Relaxed structures from a DFT study of a regular Al-O bond near the interface of amorphous Al2O3 on amorphous InGaZnO4

They can include metastable forms and reference structures, such as a clean host or a free molecule. Learned potentials proposed many of the starting structures, and made any amorphous part.

A reaction's end (Al52FGa20HIn20O158Zn20), relaxed in HSE06:
272
Lattice="11 0 0 0 11 0 0 0 25.6374" pbc="T T T"
O 7.572 9.465 0.204
O 0.256 9.906 0.223
Ga 8.296 3.753 0.302
In 2.575 3.943 0.484
O 5.692 7.193 0.637
Zn 6.92 0.227 0.668
Zn 3.542 0.54 0.666
In 9.397 9.073 1.038
Ga 5.675 5.306 1.061
O 8.975 5.324 1.078
In 3.567 7.515 1.053
O 1.381 7.709 1.108
O 5.83 3.219 1.167
In 10.947 6.133 1.152
O 3.824 5.394 1.269
O 3.042 2.202 1.63
O 9.065 2.679 1.611
Zn 10.973 2.877 1.615
O 3.321 9.806 1.575
O 0.37 0.949 1.72
Zn 1.444 9.64 1.823
O 0.904 4.461 2.176
O 5.787 0.281 2.315
O 9.629 7.534 2.508
O 8.771 10.57 2.458
Ga 5.787 2.1 2.56
O 6.359 5.557 2.85
Zn 8.423 5.798 2.929
Ga 10.336 0.286 3.072
O 4.263 7.691 3.059
Ga 2.821 2.008 3.428
Zn 8.822 2.853 3.515
O 0.373 9.715 3.477
In 4.238 9.868 3.461
O 1.025 6.703 3.684
O 7.137 2.04 3.816
O 4.575 2.652 3.869
Ga 10.712 7.967 3.946
Zn 4.97 4.661 3.972
Ga 1.316 4.862 3.959
O 2.865 0.332 4.117
In 7.345 10.895 4.129
Zn 2.846 7.102 4.238
O 9.281 4.543 4.256
In 5.99 7.313 4.265
O 1.62 2.994 4.364
O 5.999 9.367 4.382
O 10.087 1.452 4.47
O 3.179 5.17 4.541
O 7.87 6.893 4.989
Zn 1.561 10.17 5.028
O 2.922 8.817 5.103
Ga 5.678 2.382 5.497
O 6.134 4.188 5.517
O 8.736 10.06 5.47
Zn 0.088 2.953 5.665
O 10.59 8.1 5.737
O 6.529 0.846 5.937
O 0.82 4.901 5.872
In 8.227 5 5.95
O 5.029 6.825 6.094
In 2.755 4.01 6.335
In 9.709 0.549 6.471
O 4.09 2.282 6.548
In 8.611 8.227 6.552
Zn 0.229 6.525 6.722
O 0.777 10.724 6.729
In 3.833 8.282 6.893
O 9.699 2.596 7.033
Zn 2.69 0.9 7.089
O 1.46 2.521 7.174
O 4.126 10.371 7.293
Zn 5.597 5.362 7.351
O 9.343 6.317 7.378
O 1.679 7.672 7.602
In 6.314 10.857 7.724
O 7.413 4.42 7.755
O 7.029 8.851 7.785
Ga 0.787 9.285 7.92
O 3.955 4.459 7.961
O 8.4 0.441 8.14
Ga 4.334 2.674 8.509
O 6.022 1.857 8.644
In 8.045 2.581 8.574
O 10.1 9.058 8.67
In 0.222 3.017 8.783
Zn 8.486 5.487 9.034
O 4.113 8.277 8.971
O 3.26 1.139 9.073
O 5.879 6.124 9.229
Ga 3.818 10.184 9.182
O 1.92 9.767 9.351
O 9.465 3.788 9.635
Zn 2.265 7.518 9.557
In 6.221 8.136 9.566
O 10.888 1.157 9.69
O 5.602 10.282 9.854
In 9.327 10.857 9.941
O 1.594 3.902 10.045
Zn 1.613 0.512 10.134
O 8.315 7.05 10.236
Ga 9.982 7.886 10.166
O 4.397 3.382 10.335
Ga 4.774 5.225 10.379
O 0.494 6.92 10.401
F 6.879 3.754 10.511
O 8.103 1.417 10.629
Zn 6.11 1.83 10.648
O 3.259 6.376 10.771
Ga 2.788 3.025 11.198
O 9.749 9.352 11.327
In 1.195 5.344 11.626
O 2.171 1.397 11.717
In 9.348 2.673 11.675
H 7.443 4.262 11.779
O 3.437 9.319 11.815
O 5.476 5.89 12.038
Zn 7.503 6.494 12.008
Ga 4.246 7.48 11.989
O 5.947 8.423 11.995
Zn 5.146 10.33 12.021
O 5.295 1.224 12.239
O 10.886 3.751 12.313
O 8.114 4.604 12.43
O 2.83 4.247 12.542
O 10.201 1.031 12.849
Ga 1.018 1.236 13.12
Ga 9.845 8.97 13.134
O 8.326 7.799 13.29
Ga 2.384 9.13 13.343
O 0.6 8.31 13.439
Zn 4.371 4.845 13.454
O 3.302 7.359 13.534
Ga 5.987 1.96 13.727
O 0.63 5.632 13.668
O 7.849 2.188 13.772
Ga 6.702 8.51 13.818
O 5.918 3.787 13.986
O 1.632 10.743 13.96
Al 0.085 4.021 14.093
Al 7.768 4.031 14.123
O 6.33 10.253 14.091
O 1.037 2.549 14.349
O 9.535 9.936 14.646
Al 0.702 7.013 14.659
In 9.338 1.049 14.822
O 9.457 3.859 14.865
O 7.482 5.573 15.06
O 3.178 9.225 15.144
Al 3.687 7.506 15.345
O 5.777 7.621 15.257
O 5.361 1.455 15.422
O 4.166 5.695 15.35
O 10.249 7.239 15.618
Al 2.017 10.425 15.704
Al 6.224 10.931 15.704
O 2.017 6.781 15.767
O 3.104 3.413 15.857
Al 5.854 5.717 15.858
Al 8.685 6.491 16.044
Al 1.434 2.535 16.101
O 0.694 4.278 16.107
Al 2.481 5.058 16.105
Al 9.878 8.966 16.099
O 7.86 0.329 16.254
O 2.266 1.01 16.335
Al 4.625 2.77 16.437
O 8.232 8.232 16.395
O 0.518 9.655 16.395
O 10.551 1.893 16.467
Al 9.846 3.591 16.682
O 5.777 4.11 16.779
O 5.572 9.75 16.824
Al 6.554 8.219 16.959
O 8.954 5.162 17.212
O 8.1 2.829 17.254
O 3.99 7.659 17.315
O 6.667 6.39 17.395
Al 7.306 4.346 17.633
O 2.758 10.168 17.701
Al 7.92 1.176 17.798
O 2.541 5.219 17.875
Al 4.218 9.308 17.853
O 4.312 1.952 17.952
O 1.555 2.592 18.077
Al 1.014 9.588 18.107
Al 2.654 1.068 18.162
Al 2.753 6.883 18.348
O 10.34 3.525 18.509
Al 1.167 4.318 18.646
O 1.397 7.955 18.59
O 10.208 9.101 18.561
O 6.506 0.552 18.661
Al 10.909 1.802 18.654
O 6.762 8.498 18.737
O 0.893 0.216 18.839
O 9.348 0.826 18.765
O 0.133 5.759 18.901
Al 9.475 5.059 19.223
Al 7.224 6.787 19.169
O 7.483 4.75 19.346
Al 10.71 7.446 19.289
O 8.96 6.841 19.352
Al 5.133 1.517 19.485
O 4.566 9.353 19.638
Al 9.494 10.309 19.656
Al 6.394 9.975 19.801
O 3.356 0.889 19.895
O 3.483 6.743 19.957
O 1.885 4.257 20.354
O 5.968 6.394 20.369
O 0.463 1.923 20.455
O 5.997 2.811 20.463
O 8.007 10.185 20.511
Al 0.982 0.207 20.726
Al 4.863 7.771 20.746
Al 6.164 4.628 20.798
O 5.582 0.36 20.888
O 9.785 4.708 20.949
O 2.071 9.766 20.852
Al 3.763 10.47 20.95
O 0.117 7.481 21.014
Al 2.963 5.483 21.066
O 10.454 10.375 21.084
Al 1.308 3.011 21.48
O 6.213 8.795 21.459
O 4.384 4.573 21.644
Al 6.607 1.669 21.82
Al 0.07 5.784 21.816
Al 1.67 8.18 21.775
O 3.624 8.261 22.002
Al 7.601 9.629 22.136
O 8.268 2.349 22.248
O 1.838 6.292 22.158
O 7.194 4.856 22.31
Al 8.88 4.204 22.394
O 1 0.473 22.536
O 2.694 2.457 22.501
O 0.45 3.987 22.641
O 3.869 10.941 22.755
Al 4.148 3.363 22.914
Al 10.611 10.244 22.87
O 7.001 0.112 23.009
O 9.064 9.078 22.985
O 5.611 2.392 23.128
O 9.791 5.941 23.085
Al 2.468 0.855 23.306
O 0.768 8.862 23.272
O 5.039 6.461 23.595
Al 4.149 7.923 23.629
Al 6.58 5.761 23.712
Al 5.355 10.843 23.725
Al 9.282 7.463 23.754
Al 8.696 1.724 23.864
O 9.989 0.532 24.172
O 9.312 3.545 24.198
O 7.585 7.164 24.184
O 5.363 9.137 24.237
Al 0.097 3.927 24.328
O 4.059 3.471 24.678
O 2.828 8.051 24.754
O 2.135 0.529 24.96
Al 5.711 2.64 25.02
Al 1.038 8.394 25.005
O 6.688 4.616 25.103
O 5.193 0.811 25.216
O 7.5 1.96 25.174
O 0.995 5.125 25.222
O 10.265 7.66 25.218
Al 6.552 8.217 25.18
O 0.567 2.563 25.33
Al 0.428 0.736 25.489

A reaction's end (Al52FGa20HIn20O158Zn20), relaxed in HSE06:
272
Lattice="11 0 0 0 11 0 0 0 25.6374" pbc="T T T"
O 7.567 9.471 0.244
O 0.243 9.895 0.222
Ga 8.266 3.722 0.252
In 2.571 3.948 0.493
Zn 6.818 0.216 0.601
O 5.662 7.196 0.587
Zn 3.58 0.525 0.676
Ga 5.668 5.314 1.037
O 8.985 5.308 0.952
In 10.956 6.114 1.124
In 3.57 7.544 1.075
O 1.384 7.693 1.103
In 9.393 9.072 1.086
O 5.854 3.228 1.166
O 3.82 5.406 1.308
O 3.034 2.21 1.613
O 8.997 2.672 1.594
Zn 10.915 2.865 1.611
O 3.317 9.767 1.57
O 0.357 0.94 1.695
Zn 1.449 9.635 1.81
O 5.549 0.334 2.109
O 0.858 4.444 2.196
Ga 5.753 2.078 2.544
O 9.678 7.481 2.492
O 8.807 10.444 2.66
O 6.382 5.635 2.803
Zn 8.41 5.772 2.765
Ga 10.379 0.277 3.077
O 4.364 7.779 3.089
Ga 2.855 2.004 3.409
In 4.358 9.96 3.412
Zn 8.754 2.837 3.498
O 0.424 9.699 3.488
O 1.117 6.702 3.701
O 7.059 1.918 3.868
O 4.585 2.684 3.861
Zn 4.963 4.733 3.905
Ga 10.77 7.928 3.928
Ga 1.298 4.843 3.978
O 2.916 0.33 4.113
O 9.177 4.584 4.14
In 6.102 7.484 4.234
O 9.997 1.505 4.346
Zn 2.936 7.118 4.286
O 1.653 2.956 4.368
O 6.145 9.593 4.426
O 3.179 5.168 4.549
In 7.691 10.994 4.535
O 7.946 7.099 4.992
Zn 1.626 10.126 5.008
O 3.035 8.829 5.161
O 6.149 4.25 5.399
Ga 5.768 2.43 5.475
Zn 0.107 2.605 5.606
O 10.683 8.075 5.721
In 8.178 5.168 5.804
O 0.769 4.793 5.855
O 5.137 6.856 6.023
O 8.914 10.225 6
O 6.91 1.219 6.334
In 2.747 3.934 6.281
O 4.189 2.239 6.53
Zn 0.263 6.449 6.667
In 8.738 8.257 6.675
O 1.027 10.634 6.803
In 4.032 8.319 6.898
Zn 2.803 0.831 7.067
O 9.832 2.305 7.102
O 1.526 2.433 7.148
Zn 5.554 5.369 7.271
O 9.344 6.308 7.324
O 4.323 10.392 7.346
In 9.98 0.223 7.47
O 7.373 4.467 7.582
O 1.813 7.495 7.572
O 7.062 8.876 7.841
O 3.956 4.428 7.912
Ga 0.978 9.103 7.857
In 6.442 10.898 7.944
In 7.973 2.566 8.109
Ga 4.355 2.665 8.494
O 10.226 8.989 8.479
In 0.263 2.994 8.723
O 8.364 0.51 8.822
O 6.046 1.929 8.79
Zn 8.304 5.596 8.899
O 4.191 8.253 8.98
O 3.298 1.127 9.076
O 5.919 6.138 9.174
Ga 3.881 10.151 9.207
O 9.42 3.849 9.295
O 2.008 9.683 9.345
O 10.912 0.99 9.453
Zn 2.319 7.438 9.517
In 6.293 8.152 9.631
O 1.599 3.906 9.997
O 5.61 10.278 9.957
Zn 1.653 0.451 10.059
Ga 9.992 7.999 10.101
O 8.329 7.106 10.203
O 4.419 3.412 10.349
F 6.977 4.005 10.403
Ga 4.839 5.245 10.361
O 0.478 6.957 10.396
Zn 6.115 2.081 10.743
In 9.403 0.364 10.803
O 3.267 6.344 10.767
Ga 2.779 3.021 11.169
In 8.973 3.594 11.274
O 8.005 1.747 11.378
O 9.77 9.385 11.351
O 2.078 1.405 11.649
In 1.214 5.364 11.596
O 3.43 9.309 11.848
O 5.451 5.898 12.037
Zn 7.478 6.48 12.019
Ga 4.236 7.489 11.983
O 5.939 8.414 12.003
Zn 5.131 10.364 12.029
O 10.822 3.649 12.105
O 5.201 1.283 12.253
O 2.789 4.218 12.542
O 8.262 4.863 12.657
O 10.202 0.787 12.816
H 7.936 1.823 12.813
Ga 0.986 1.195 13.094
Ga 9.842 8.938 13.169
O 8.298 7.839 13.294
Zn 4.34 4.879 13.44
Ga 2.357 9.087 13.355
O 3.282 7.304 13.521
O 0.584 8.248 13.458
O 0.503 5.537 13.641
Ga 5.814 1.978 13.781
O 7.756 2.047 13.818
Ga 6.672 8.509 13.828
Al 10.886 3.92 13.858
O 5.919 3.791 13.971
O 1.65 10.735 13.956
Al 7.739 4.107 14.133
O 6.273 10.258 14.085
O 0.895 2.543 14.32
Al 0.632 6.919 14.649
O 9.533 9.875 14.712
In 9.376 0.959 14.871
O 9.408 3.75 14.871
O 7.44 5.558 15.148
O 3.147 9.178 15.141
Al 3.648 7.464 15.34
O 5.75 7.608 15.266
O 4.144 5.661 15.356
O 5.295 1.445 15.469
O 1.974 6.709 15.72
O 10.221 7.189 15.656
Al 2.008 10.398 15.706
Al 6.188 10.919 15.71
O 3.047 3.378 15.83
Al 5.812 5.712 15.911
Al 1.363 2.506 16.098
Al 2.445 5.02 16.125
Al 8.652 6.471 16.104
Al 9.879 8.915 16.182
O 7.823 0.308 16.254
O 2.226 0.993 16.325
O 0.673 4.229 16.346
O 8.211 8.206 16.433
O 0.525 9.621 16.399
O 10.523 1.842 16.461
Al 4.557 2.764 16.484
Al 9.826 3.548 16.703
O 5.725 4.09 16.808
O 5.543 9.731 16.822
Al 6.531 8.207 16.971
O 8.919 5.113 17.229
O 8.057 2.788 17.25
O 3.95 7.639 17.306
O 6.623 6.382 17.427
Al 7.272 4.3 17.646
O 2.745 10.155 17.697
Al 7.883 1.142 17.808
O 2.571 5.198 17.885
Al 4.198 9.283 17.86
O 4.255 1.937 17.981
O 1.516 2.528 18.109
Al 1.012 9.558 18.11
Al 2.612 1.037 18.174
Al 2.746 6.857 18.367
O 10.276 3.464 18.539
Al 1.114 4.295 18.53
O 10.174 9.06 18.506
O 1.377 7.92 18.581
O 6.461 0.525 18.659
Al 10.88 1.77 18.712
O 6.734 8.486 18.745
O 9.32 0.784 18.761
O 0.088 5.727 18.845
O 0.856 0.171 18.855
Al 9.444 5.024 19.224
Al 7.196 6.772 19.18
O 8.932 6.816 19.345
Al 10.687 7.401 19.268
O 7.452 4.723 19.352
Al 5.089 1.484 19.501
O 4.543 9.325 19.641
Al 9.478 10.264 19.641
Al 6.367 9.957 19.811
O 3.321 0.837 19.909
O 3.466 6.736 19.972
O 1.831 4.25 20.31
O 5.966 2.791 20.443
O 5.947 6.377 20.378
O 0.43 1.878 20.489
O 7.992 10.152 20.498
Al 0.96 0.165 20.74
Al 6.133 4.607 20.793
Al 4.848 7.748 20.77
O 2.028 9.711 20.827
O 5.568 0.34 20.897
O 9.764 4.695 20.95
Al 2.925 5.45 21.039
O 0.098 7.44 20.99
Al 3.717 10.405 20.958
O 10.43 10.328 21.078
Al 1.29 3.009 21.453
O 6.197 8.783 21.465
O 4.349 4.548 21.617
Al 6.588 1.666 21.799
Al 0.055 5.757 21.817
Al 1.643 8.144 21.768
O 3.608 8.288 22
O 1.828 6.276 22.15
Al 7.594 9.613 22.13
O 8.248 2.333 22.213
O 7.174 4.844 22.297
Al 8.851 4.179 22.382
O 0.993 0.408 22.545
O 2.665 2.44 22.491
O 0.452 3.983 22.63
O 3.836 10.921 22.737
Al 4.116 3.355 22.902
Al 10.59 10.207 22.872
O 7.006 0.11 22.996
O 9.046 9.056 22.987
O 5.592 2.405 23.096
O 9.786 5.927 23.093
Al 2.45 0.842 23.31
O 0.739 8.815 23.267
O 5.026 6.472 23.527
Al 4.139 7.933 23.627
Al 6.561 5.768 23.686
Al 5.339 10.843 23.671
Al 8.671 1.688 23.828
Al 9.278 7.446 23.766
O 9.969 0.507 24.154
O 9.294 3.517 24.157
O 7.572 7.162 24.181
O 5.368 9.148 24.223
Al 0.078 3.913 24.315
O 4.044 3.49 24.666
O 2.824 8.053 24.754
O 2.136 0.532 24.971
Al 5.695 2.658 24.991
Al 1.03 8.381 25.005
O 5.16 0.833 25.131
O 7.474 1.955 25.134
O 6.651 4.61 25.067
O 1.003 5.1 25.21
O 10.252 7.658 25.232
Al 6.555 8.232 25.171
O 0.52 2.55 25.323
Al 0.421 0.727 25.478
